Relaxed crystal structures

BaLaAgO2 (Cmcm), relaxed in r2SCAN:
{"group": "Cmcm", "cell": {"a": 6.134, "b": 13.855, "c": 6.035}, "sites": [["La", "4c", 0, 0.0743, 0.25], ["Ba", "4c", 0, 0.4064, 0.25], ["Ag", "4c", 0, 0.7506, 0.25], ["O", "8e", 0.2302, 0, 0]]}

K3AgCO3 (P63/mmc), relaxed in r2SCAN:
{"group": "P6_3/mmc", "cell": {"a": 8.535, "c": 6.777}, "sites": [["Ag", "2a", 0, 0, 0], ["K", "6g", 0.5, 0, 0], ["C", "2c", "1/3", "2/3", 0.25], ["O", "6h", 0.2459, 0.4918, 0.25]]}

Cs5Ag2PO4 (P-42m), relaxed in r2SCAN:
{"group": "P-42m", "cell": {"a": 5.925, "c": 10.267}, "sites": [["P", "1a", 0, 0, 0], ["Cs", "1d", 0.5, 0.5, 0], ["Cs", "4m", 0, 0.5, 0.2701], ["Ag", "1c", 0, 0, 0.5], ["Ag", "1b", 0.5, 0.5, 0.5], ["O", "4n", 0.1527, 0.1527, 0.0865]]}

Cs4AgPO4 (P21/c), relaxed in r2SCAN:
{"group": "P2_1/c", "cell": {"a": 13.605, "b": 6.24, "c": 12.442, "beta": 92.26}, "sites": [["P", "4e", 0.1505, 0.2703, 0.1237], ["Cs", "4e", 0.1705, 0.8466, 0.413], ["Cs", "4e", -0.0031, 0.2995, 0.3597], ["Cs", "4e", 0.3336, 0.3387, 0.344], ["Cs", "4e", 0.3395, 0.8508, 0.1379], ["Ag", "4e", 0.5186, 0.3578, 0.087], ["O", "4e", 0.198, 0.4922, 0.1482], ["O", "4e", 0.1734, 0.1157, 0.2198], ["O", "4e", 0.1911, 0.1722, 0.0194], ["O", "4e", 0.0373, 0.2973, 0.109]]}

Na4AgPO4 (P21/c), relaxed in r2SCAN:
{"group": "P2_1/c", "cell": {"a": 11.378, "b": 5.175, "c": 10.152, "beta": 90.52}, "sites": [["P", "4e", 0.1543, 0.2426, 0.1234], ["Na", "4e", 0.1738, 0.7918, 0.4028], ["Na", "4e", 0.0022, 0.2581, 0.3671], ["Na", "4e", 0.3436, 0.3051, 0.3584], ["Na", "4e", 0.3328, 0.8314, 0.1363], ["Ag", "4e", 0.5067, 0.3228, 0.1067], ["O", "4e", 0.1931, 0.5283, 0.1231], ["O", "4e", 0.1961, 0.1032, 0.25], ["O", "4e", 0.2042, 0.0957, 0.004], ["O", "4e", 0.018, 0.2359, 0.1182]]}

K4AgPO4 (P21/m), relaxed in r2SCAN:
{"group": "P2_1/m", "cell": {"a": 12.853, "b": 5.605, "c": 5.646, "beta": 94.52}, "sites": [["P", "2e", 0.1474, 0.25, 0.7587], ["K", "2e", 0.1692, 0.75, 0.2906], ["K", "2e", 0.0015, 0.25, 0.224], ["K", "2e", 0.3351, 0.75, 0.7927], ["K", "2e", 0.3273, 0.25, 0.1994], ["Ag", "2e", 0.5158, 0.25, 0.644], ["O", "2e", 0.1935, 0.25, 0.5131], ["O", "4f", 0.1834, 0.0254, 0.9032], ["O", "2e", 0.0264, 0.25, 0.7224]]}

Ag3HgPO4 (P1), relaxed in HSEsol:
{"group": "P1", "cell": {"a": 5.679, "b": 5.915, "c": 4.505, "alpha": 112.51, "beta": 67.06, "gamma": 99.4}, "sites": [["Ag", "1a", 0.2949, 0.6084, 0.3283], ["Ag", "1a", 0.4502, 0.2807, 0.5355], ["Ag", "1a", 0.9528, 0.4657, 0.8795], ["Hg", "1a", 0.104, 0.147, 0.209], ["P", "1a", 0.6966, 0.8623, 0.717], ["O", "1a", 0.4648, 0.9317, 0.6732], ["O", "1a", 0.6268, 0.6388, 0.831], ["O", "1a", 0.7724, 0.0824, 0.9872], ["O", "1a", 0.9256, 0.7989, 0.371]]}

Ag3HgPO4 (C2), relaxed in HSEsol:
{"group": "I2", "cell": {"a": 7.947, "b": 7.759, "c": 4.263, "beta": 90.05}, "sites": [["Hg", "2a", 0, 0.168, 0], ["Ag", "2a", 0, 0.8228, 0], ["Ag", "4c", 0.1734, -0.0044, 0.4969], ["P", "2b", 0, 0.505, 0.5], ["O", "4c", 0.1114, 0.387, 0.7054], ["O", "4c", 0.1175, 0.6206, 0.3062]]}

Ag3SO4 (P-3m1), relaxed in r2SCAN:
{"group": "P-3m1", "cell": {"a": 7.094, "c": 5.548}, "sites": [["Ag", "6i", 0.1323, 0.8677, 0.3006], ["S", "2d", "1/3", "2/3", 0.9622], ["O", "2d", "1/3", "2/3", 0.236], ["O", "6i", 0.219, 0.781, 0.8798]]}

Ag4SeO4 (I-4), relaxed in HSEsol:
{"group": "I-4", "cell": {"a": 8.32, "c": 4.118}, "sites": [["Ag", "8g", 0.1631, 0.0144, 0.2432], ["Se", "2c", 0, 0.5, 0.25], ["O", "8g", 0.1082, 0.3755, 0.4684]]}

Ag2Hg2GeO4 (I222), relaxed in HSEsol:
{"group": "I222", "cell": {"a": 7.91, "b": 7.736, "c": 4.423}, "sites": [["Hg", "4g", 0, 0.1728, 0], ["Ag", "4f", 0.1739, 0, 0.5], ["Ge", "2b", 0.5, 0, 0], ["O", "8k", 0.1307, 0.3638, 0.714]]}

Ag4MoO4 (I-4), relaxed in r2SCAN:
{"group": "I-4", "cell": {"a": 8.217, "c": 4.269}, "sites": [["Ag", "8g", 0.1509, 0.0688, 0.2367], ["Mo", "2c", 0, 0.5, 0.25], ["O", "8g", 0.1016, 0.3514, 0.4818]]}

Ag3HgPO4 (P2), relaxed in HSEsol:
{"group": "P2", "cell": {"a": 7.645, "b": 4.506, "c": 7.477, "beta": 86.06}, "sites": [["Ag", "2e", 0.0615, 0.218, 0.1621], ["Ag", "2e", 0.836, 0.7709, 0.0724], ["Hg", "2e", 0.5772, 0.6939, 0.6615], ["Ag", "2e", 0.3177, 0.2628, 0.5937], ["P", "1c", 0.5, 0.2502, 0], ["P", "1b", 0, 0.7532, 0.5], ["O", "2e", 0.3539, 0.4508, 0.0867], ["O", "2e", 0.9254, 0.5612, 0.355], ["O", "2e", 0.8477, 0.9498, 0.582], ["O", "2e", 0.4305, 0.0546, 0.8513]]}

Ag3HgNbO4 (P1), relaxed in r2SCAN:
{"group": "P1", "cell": {"a": 5.968, "b": 6.077, "c": 4.72, "alpha": 112.37, "beta": 67.18, "gamma": 98.72}, "sites": [["Ag", "1a", 0.298, 0.777, 0.5635], ["Ag", "1a", 0.8202, 0.9474, 0.8958], ["Ag", "1a", 0.9782, 0.623, 0.0776], ["Hg", "1a", 0.15, 0.079, 0.21], ["Nb", "1a", 0.5676, 0.3748, 0.7054], ["O", "1a", 0.3069, 0.4524, 0.106], ["O", "1a", 0.477, 0.119, 0.3974], ["O", "1a", 0.6505, 0.6344, 0.5695], ["O", "1a", 0.8359, 0.2862, 0.7475]]}

Ag3HgVO4 (P1), relaxed in r2SCAN:
{"group": "P1", "cell": {"a": 7.725, "b": 7.723, "c": 4.643, "alpha": 89.59, "beta": 90.31, "gamma": 90.05}, "sites": [["Hg", "1a", 0.157, 0.077, 0.206], ["Ag", "1a", 0.6679, 0.5923, 0.7428], ["Ag", "1a", 0.8355, 0.9332, 0.2262], ["Ag", "1a", 0.3348, 0.4475, 0.7439], ["Ag", "1a", 0.0688, 0.8428, 0.7835], ["Hg", "1a", 0.5676, 0.3672, 0.3149], ["Ag", "1a", 0.9232, 0.1756, 0.7847], ["Ag", "1a", 0.4243, 0.6893, 0.3087], ["V", "1a", 0.0054, 0.5108, 0.2641], ["V", "1a", 0.5085, 0.0144, 0.7638], ["O", "1a", 0.0944, 0.3483, 0.4743], ["O", "1a", 0.9174, 0.671, 0.4741], ["O", "1a", 0.3406, 0.9354, 0.5569], ["O", "1a", 0.6679, 0.0987, 0.5455], ["O", "1a", 0.5913, 0.8489, 0.9718], ["O", "1a", 0.4285, 0.1763, 0.9811], ["O", "1a", 0.8435, 0.4223, 0.0539], ["O", "1a", 0.1665, 0.5996, 0.0546]]}

Ag3HgVO4 (R3m), relaxed in r2SCAN:
{"group": "R3m", "cell": {"a": 6.02, "c": 15.767}, "sites": [["Ag", "9b", 0.1532, 0.8468, 0], ["Hg", "3a", 0, 0, 0.1403], ["V", "3a", 0, 0, 0.5387], ["O", "3a", 0, 0, 0.431], ["O", "9b", 0.1758, 0.8242, 0.241]]}
